Relaxed structures: Fm-3m NaCl(100) on Pna21 ZnCl2(100)

6 cells of NaCl(100) on 2 of ZnCl2(100), with [011] along [010]; the film is strained by +2.9% and −4.1% in the plane and +0.4% along its normal. The learned potential PET-MAD placed the film on the substrate, for up to three pairs of terminations. DFT then relaxed up to 6 Å on each side of the interface, with the rest of the substrate held and the rest of the film rigid, and the same atoms of each slab alone.

The interface (90 Cl, 42 Na and 24 Zn atoms), relaxed in r2SCAN+rVV10:
156
Lattice="0 7.5307 0 -12.1117 0 0 0 0 50.4" pbc="T T F"
Cl -11.365 0.557 6.831
Cl -5.31 0.557 6.831
Cl -11.353 4.415 6.867
Cl -5.297 4.415 6.867
Cl -8.295 2.491 7.648
Cl -2.239 2.491 7.648
Zn -9.263 4.453 7.565
Zn -3.208 4.453 7.565
Zn -12.014 2.361 7.771
Zn -5.958 2.361 7.771
Cl -8.299 6.365 8.036
Cl -2.243 6.365 8.036
Cl -11.413 2.779 9.986
Cl -5.357 2.779 9.986
Zn -9.062 6.632 10.176
Zn -3.006 6.632 10.176
Cl -11.329 6.559 10.255
Cl -5.273 6.559 10.255
Cl -8.293 0.979 11.129
Cl -2.237 0.979 11.129
Zn -12.053 0.975 11.185
Zn -5.997 0.975 11.185
Cl -8.338 4.709 11.175
Cl -2.283 4.709 11.175
Cl -11.358 0.96 13.342
Cl -5.302 0.96 13.342
Zn -9.095 4.705 13.313
Zn -3.039 4.705 13.313
Cl -11.368 4.718 13.389
Cl -5.312 4.718 13.389
Cl -8.34 2.813 14.317
Cl -2.284 2.813 14.317
Zn -6.067 2.826 14.392
Zn -0.011 2.826 14.392
Cl -8.33 6.571 14.363
Cl -2.274 6.571 14.363
Cl -11.358 2.805 16.526
Cl -5.302 2.805 16.526
Zn -9.095 6.591 16.497
Zn -3.039 6.591 16.497
Cl -11.368 6.578 16.572
Cl -5.312 6.578 16.572
Cl -8.34 0.953 17.501
Cl -2.284 0.953 17.501
Cl -8.33 4.725 17.547
Cl -2.274 4.725 17.547
Zn -6.067 0.939 17.576
Zn -0.011 0.939 17.576
Cl -11.352 0.946 19.715
Cl -5.307 0.933 19.71
Cl -5.296 4.735 19.7
Zn -3.022 4.658 19.672
Zn -9.044 4.766 19.721
Cl -11.334 4.732 19.796
Cl -8.318 2.82 20.646
Cl -2.236 2.762 20.647
Zn -6.063 2.839 20.683
Cl -2.235 6.5 20.732
Zn -12.082 2.829 20.751
Cl -8.461 6.624 20.9
Cl -5.103 2.919 22.738
Cl -11.232 2.782 22.886
Zn -2.875 6.175 22.874
Cl -5.135 6.532 23.076
Zn -8.756 6.418 23.169
Cl -2.301 0.715 23.801
Zn -5.557 1.059 23.891
Cl -8.203 4.441 23.905
Cl -2.123 4.426 23.924
Cl -7.845 0.815 24.035
Cl -10.992 6.818 23.983
Zn -0.109 1.205 24.118
Cl -4.933 1.796 26.044
Cl -0.492 1.968 26.322
Na -6.973 3.965 26.367
Na -2.757 3.997 26.499
Na -2.776 7.507 26.615
Na -10.746 4.016 26.655
Cl -4.863 5.727 26.75
Na -10.723 0.054 26.907
Na -6.969 0.102 26.85
Cl -0.715 5.801 26.927
Cl -8.882 2.069 26.968
Cl -8.826 5.804 27.03
Cl -2.79 3.811 29.427
Cl -2.803 0.15 29.471
Na -4.809 5.733 29.503
Cl -6.781 0.125 29.615
Na -8.836 2.022 29.622
Na -4.823 1.998 29.645
Na -0.744 1.988 29.606
Cl -10.902 3.867 29.605
Cl -6.775 3.854 29.583
Na -0.776 5.751 29.597
Cl -10.879 0.124 29.657
Na -8.825 5.726 29.66
Na -10.859 0.105 32.38
Na -6.821 0.105 32.38
Na -2.784 0.105 32.38
Cl -8.84 1.988 32.38
Cl -4.803 1.988 32.38
Cl -0.765 1.988 32.38
Na -10.859 3.87 32.38
Na -6.821 3.87 32.38
Na -2.784 3.87 32.38
Cl -8.84 5.753 32.38
Cl -4.803 5.753 32.38
Cl -0.765 5.753 32.38
Cl -10.859 0.105 35.167
Cl -6.821 0.105 35.167
Cl -2.784 0.105 35.167
Na -8.84 1.988 35.167
Na -4.803 1.988 35.167
Na -0.765 1.988 35.167
Cl -10.859 3.87 35.167
Cl -6.821 3.87 35.167
Cl -2.784 3.87 35.167
Na -8.84 5.753 35.167
Na -4.803 5.753 35.167
Na -0.765 5.753 35.167
Na -10.859 0.105 37.953
Na -6.821 0.105 37.953
Na -2.784 0.105 37.953
Cl -8.84 1.988 37.953
Cl -4.803 1.988 37.953
Cl -0.765 1.988 37.953
Na -10.859 3.87 37.953
Na -6.821 3.87 37.953
Na -2.784 3.87 37.953
Cl -8.84 5.753 37.953
Cl -4.803 5.753 37.953
Cl -0.765 5.753 37.953
Cl -10.857 0.106 40.726
Cl -6.819 0.106 40.726
Cl -2.782 0.106 40.726
Cl -10.857 3.871 40.726
Cl -6.819 3.871 40.726
Cl -2.782 3.871 40.726
Na -8.831 1.994 40.756
Na -4.793 1.994 40.756
Na -0.756 1.994 40.756
Na -8.831 5.759 40.756
Na -4.793 5.759 40.756
Na -0.756 5.759 40.756
Na -10.857 0.105 43.469
Na -6.819 0.105 43.469
Na -2.782 0.105 43.469
Na -10.857 3.87 43.469
Na -6.819 3.87 43.469
Na -2.782 3.87 43.469
Cl -8.838 1.986 43.577
Cl -4.801 1.986 43.577
Cl -0.764 1.986 43.577
Cl -8.838 5.752 43.577
Cl -4.801 5.752 43.577
Cl -0.764 5.752 43.577

The strained slab of Fm-3m NaCl(100) alone (42 Cl and 42 Na atoms), relaxed in r2SCAN+rVV10:
84
Lattice="0 7.5307 0 -12.1117 0 0 0 0 30.24" pbc="T T F"
Cl -8.837 1.977 6.712
Cl -4.801 1.976 6.717
Cl -0.764 1.977 6.712
Cl -8.841 5.741 6.718
Cl -4.806 5.741 6.717
Cl -0.768 5.741 6.714
Na -10.857 0.097 6.818
Na -6.822 0.088 6.823
Na -2.782 0.095 6.823
Na -10.861 3.861 6.824
Na -6.824 3.85 6.826
Na -2.785 3.858 6.825
Na -8.845 1.976 9.522
Na -4.805 1.976 9.523
Na -0.769 1.974 9.523
Na -8.842 5.744 9.524
Na -4.805 5.744 9.522
Na -0.768 5.743 9.525
Cl -10.861 0.094 9.556
Cl -6.824 0.095 9.56
Cl -2.786 0.093 9.56
Cl -10.86 3.858 9.559
Cl -6.824 3.858 9.562
Cl -2.785 3.859 9.56
Na -10.86 0.097 12.332
Na -6.823 0.097 12.332
Na -2.786 0.097 12.332
Cl -8.841 1.98 12.332
Cl -4.804 1.98 12.332
Cl -0.767 1.98 12.332
Na -10.86 3.862 12.332
Na -6.823 3.862 12.332
Na -2.786 3.862 12.332
Cl -8.841 5.745 12.332
Cl -4.804 5.745 12.332
Cl -0.767 5.745 12.332
Cl -10.86 0.097 15.118
Cl -6.823 0.097 15.118
Cl -2.786 0.097 15.118
Na -8.841 1.98 15.118
Na -4.804 1.98 15.118
Na -0.767 1.98 15.118
Cl -10.86 3.862 15.118
Cl -6.823 3.862 15.118
Cl -2.786 3.862 15.118
Na -8.841 5.745 15.118
Na -4.804 5.745 15.118
Na -0.767 5.745 15.118
Na -10.86 0.097 17.905
Na -6.823 0.097 17.905
Na -2.786 0.097 17.905
Cl -8.841 1.98 17.905
Cl -4.804 1.98 17.905
Cl -0.767 1.98 17.905
Na -10.86 3.862 17.905
Na -6.823 3.862 17.905
Na -2.786 3.862 17.905
Cl -8.841 5.745 17.905
Cl -4.804 5.745 17.905
Cl -0.767 5.745 17.905
Cl -10.858 0.098 20.677
Cl -6.821 0.098 20.677
Cl -2.784 0.098 20.677
Na -8.832 1.986 20.707
Na -4.795 1.986 20.707
Na -0.758 1.986 20.707
Cl -10.858 3.863 20.677
Cl -6.821 3.863 20.677
Cl -2.784 3.863 20.677
Na -8.832 5.751 20.707
Na -4.795 5.751 20.707
Na -0.758 5.751 20.707
Na -10.858 0.097 23.42
Na -6.821 0.097 23.42
Na -2.784 0.097 23.42
Na -10.858 3.862 23.42
Na -6.821 3.862 23.42
Na -2.784 3.862 23.42
Cl -8.84 1.978 23.528
Cl -4.803 1.978 23.528
Cl -0.765 1.978 23.528
Cl -8.84 5.744 23.528
Cl -4.803 5.744 23.528
Cl -0.765 5.744 23.528
